Relaxed point defects in CuGaZn2Te4 (P2221)

Each is one defect in a periodic cell, named by the atoms that it adds and removes. Nearby atoms may have rearranged, and its site needn't be the most stable one. Unless it was free, the lattice is the bulk crystal's, which may come from another functional.

One interstitial H atom (Cu8Ga8HTe32Zn16, charge +1), loosely relaxed in r2SCAN:
65
Lattice="0 12.1483 0 -12.1246 6.0742 0 0 6.0742 12.1366" pbc="T T T"
Zn -4.544 3.051 0.018
Zn -7.587 6.068 0.005
Cu -1.482 6.086 0.001
Ga -10.622 15.159 0.013
H -0.966 0.91 0.579
Te -2.984 4.615 1.477
Te -6.07 7.577 1.526
Te -3.017 10.625 1.531
Te -12.122 13.582 1.521
Te -6.062 13.665 1.523
Te -9.137 16.735 1.538
Te -9.119 10.697 1.562
Te -11.934 7.708 1.714
Zn -4.533 6.079 3.043
Zn -7.586 9.117 3.043
Cu -10.63 12.16 3.041
Zn -4.543 12.164 3.044
Zn -7.602 15.189 3.045
Ga -1.578 3.136 3.139
Ga -1.48 9.08 3.051
Cu -10.595 18.151 3.088
Te -9.139 7.561 4.528
Te -9.138 13.627 4.525
Te -2.978 7.541 4.592
Te -6.052 10.638 4.562
Te -12.107 10.734 4.581
Te -0.01 10.684 4.565
Te -2.985 13.614 4.605
Te -6.059 16.71 4.555
Cu -1.485 6.084 6.084
Ga -10.631 9.111 6.089
Zn -4.511 9.107 6.074
Zn -7.592 12.148 6.067
Cu -1.481 12.139 6.075
Ga -10.618 15.182 6.075
Zn -4.532 15.187 6.082
Zn -7.593 18.214 6.073
Te -6.066 7.588 7.581
Te -9.133 10.671 7.616
Te -2.979 10.673 7.557
Te -12.114 13.592 7.586
Te -6.061 13.652 7.588
Te -9.144 16.747 7.62
Te -2.976 16.743 7.551
Te -12.12 19.651 7.578
Zn -7.603 9.108 9.106
Ga -1.476 9.114 9.077
Zn -4.526 12.148 9.104
Cu -10.62 12.162 9.085
Zn -7.593 15.189 9.089
Ga -1.504 15.155 9.074
Cu -10.633 18.223 9.102
Zn -4.544 18.205 9.08
Te -3.014 7.583 10.62
Te -6.063 10.639 10.617
Te -0.011 10.72 10.611
Te -9.125 13.614 10.578
Te -6.06 16.706 10.621
Te -9.139 19.692 10.588
Te -12.078 22.802 10.565
Te -2.979 13.62 10.651
Cu -1.765 17.91 11.846
Ga -10.529 15.278 12.049
Zn -4.543 15.158 12.131
Zn -7.58 18.232 12.13

One interstitial H atom (Cu8Ga8HTe32Zn16, charge -1), loosely relaxed in r2SCAN:
65
Lattice="0 12.1483 0 -12.1246 6.0742 0 0 6.0742 12.1366" pbc="T T T"
Zn -7.578 6.083 0.004
Cu -1.42 6.065 0.04
Zn -4.502 9.165 0.014
Te -2.953 4.608 1.495
Te -12.099 7.529 1.5
Te -6.041 7.614 1.515
Te -9.116 10.694 1.545
Te -2.932 10.722 1.469
Te -12.062 13.626 1.499
Te -6.031 13.679 1.524
Te -9.127 16.762 1.536
Ga -1.46 3.039 3.026
Zn -4.495 6.104 3.032
Zn -7.573 9.14 3.035
Ga -1.46 9.118 2.987
Cu -10.605 12.175 3.032
Zn -4.477 12.175 3.035
Zn -7.594 15.215 3.014
Cu -10.604 18.25 3.019
Te -9.121 7.586 4.509
Te -12.097 10.726 4.538
Te -9.104 13.639 4.518
Te -6.061 16.745 4.522
Te -12.085 16.766 4.506
Te -2.947 7.591 4.567
Te -6.028 10.667 4.554
Te -2.94 13.652 4.586
Cu -1.417 6.15 6.037
Cu -1.408 12.134 6.029
Ga -10.599 9.149 6.067
Zn -4.485 9.137 6.075
Zn -7.57 12.169 6.09
Ga -10.6 15.2 6.057
Zn -4.496 15.259 6.065
Zn -7.579 18.254 6.058
Te -2.986 16.887 7.5
Te -12.005 19.627 7.537
Te -6.058 7.625 7.58
Te -9.136 10.712 7.628
Te -2.942 10.695 7.554
Te -12.066 13.612 7.599
Te -6.038 13.686 7.594
H -3.059 13.71 7.593
Te -9.107 16.759 7.609
Ga -2.106 14.615 8.497
Zn -7.631 9.113 9.105
Ga -1.474 9.118 9.087
Zn -7.588 15.188 9.105
Cu -10.578 18.211 9.129
Zn -4.523 18.276 9.111
Cu -10.663 12.119 9.182
Zn -4.501 12.167 9.152
Te -0.095 16.679 10.505
Te -6.071 10.624 10.615
Te -9.124 13.633 10.59
Te -6.051 16.744 10.615
Te -12.1 16.782 10.616
Te -9.147 19.729 10.616
Te -2.945 7.568 10.66
Te -2.991 13.596 10.767
Zn -4.496 9.129 12.128
Ga -10.599 15.196 12.135
Cu -1.388 18.209 12.07
Zn -7.581 18.266 12.135
Ga -10.687 21.39 12.058

One interstitial H atom (Cu16Ga16HTe64Zn32, atomic moments summing to 0.7 μB), relaxed in r2SCAN:
129
Lattice="-12.1246 0 12.1366 12.1246 0 12.1366 -12.1246 12.1483 0" pbc="T T T"
Te 0.008 1.44 1.519
Te -6.063 7.585 1.521
Te -9.134 10.688 1.54
Cu 1.49 0.007 3.04
Ga -1.499 3.029 3.022
Zn -4.521 6.074 3.03
Zn -7.62 9.109 3.03
Te 2.975 1.486 4.538
Te -6.058 4.558 4.543
Te -9.143 7.556 4.541
Te -6.071 10.635 4.546
Te -2.969 1.461 4.573
Te -2.973 7.551 4.582
Te -12.122 10.719 4.557
Zn -4.523 3.015 6.049
Cu -1.478 0.015 6.086
Zn 4.52 0 6.073
Ga 1.471 3.042 6.074
Zn -7.598 6.064 6.059
Cu -1.482 6.074 6.06
Ga -10.646 9.121 6.073
Zn -4.53 9.109 6.057
Te -2.98 4.582 7.524
Te -15.098 10.656 7.537
Te -6.058 1.506 7.586
Te -0.008 1.47 7.621
Te 6.052 1.514 7.595
Te -9.142 4.586 7.6
Te 2.936 4.604 7.64
Te -12.115 7.51 7.589
Te 0.022 7.516 7.572
Te -6.075 7.586 7.575
Te -9.15 10.671 7.616
Zn -4.55 6.044 9.047
Ga -1.472 9.133 9.037
Cu 1.478 0.001 9.106
Zn 7.596 0.007 9.104
Zn -7.61 3.033 9.098
Zn 4.491 3.039 9.106
Ga -1.508 3.072 9.13
Cu -10.628 6.068 9.096
Ga -13.624 9.098 9.093
Zn -7.608 9.116 9.104
Zn -16.644 12.133 9.083
Cu 1.43 6.063 9.16
Te -3.004 7.59 10.523
Te -9.14 1.475 10.591
Te -2.972 1.451 10.638
Te 2.94 1.504 10.605
Te -12.115 4.622 10.605
Te -6.056 4.555 10.612
Te -9.139 7.546 10.59
Te 2.993 7.551 10.582
Te -18.181 10.634 10.612
Te -6.07 10.648 10.617
Te -12.127 10.689 10.608
Te 9.155 1.476 10.65
Te -0.116 4.714 10.72
Te -15.099 7.543 10.653
Zn 4.508 0.016 12.127
Ga -10.636 3.032 12.133
Zn -4.551 2.974 12.109
Zn 7.599 3.034 12.129
Ga 1.441 3.073 12.144
Cu -13.603 6.066 12.13
Zn -7.594 6.073 12.134
Zn 4.529 6.075 12.135
Zn -16.648 9.106 12.134
Ga -10.638 9.102 12.128
Zn -4.506 9.096 12.114
Ga 1.532 9.138 12.11
Zn -19.718 12.145 12.126
Cu -13.607 12.138 12.137
Cu -1.477 12.147 12.127
Cu -1.715 6.318 12.375
H -2.627 7.22 13.296
Te -15.101 4.595 13.613
Te -6.036 7.565 13.644
Te -15.1 10.664 13.62
Te -2.96 10.652 13.601
Te 0.022 1.415 13.664
Te -6.073 1.492 13.664
Te 6.072 1.5 13.653
Te -3.013 4.463 13.658
Te -9.139 4.587 13.671
Te 2.993 4.582 13.677
Te -12.117 7.51 13.656
Te 0.123 7.563 13.698
Te -9.132 10.65 13.669
Zn -7.608 3.037 15.178
Ga -1.479 2.969 15.191
Zn 4.527 3.024 15.168
Cu 1.527 6.04 15.199
Cu -10.632 6.064 15.165
Zn -4.501 6.051 15.161
Ga -13.614 9.105 15.165
Zn -7.59 9.088 15.152
Ga -1.476 9.108 15.16
Zn -16.649 12.136 15.172
Cu -10.612 12.126 15.17
Zn -4.512 12.125 15.156
Te -2.985 1.455 16.743
Te 2.992 1.469 16.661
Te -12.128 4.623 16.671
Te -6.072 4.567 16.698
Te 0 4.606 16.675
Te -9.132 7.541 16.652
Te -2.953 7.536 16.702
Te -6.055 10.626 16.675
Te -12.113 10.694 16.676
Zn -4.534 3.038 18.212
Ga 1.492 3.025 18.197
Zn -7.619 6.063 18.228
Cu -1.477 6.065 18.201
Ga -10.619 9.102 18.186
Zn -4.511 9.092 18.181
Cu -13.594 12.14 18.199
Zn -7.589 12.139 18.201
Te 0.013 1.437 19.724
Te -2.971 4.591 19.685
Te -6.051 7.579 19.718
Te -15.111 10.687 19.668
Te -9.137 10.662 19.738
Ga -1.489 3.031 21.232
Zn -4.522 6.066 21.237
Zn -7.595 9.108 21.228
Cu -10.627 12.142 21.232
Te -6.065 4.559 22.749
Te -12.118 10.699 22.736
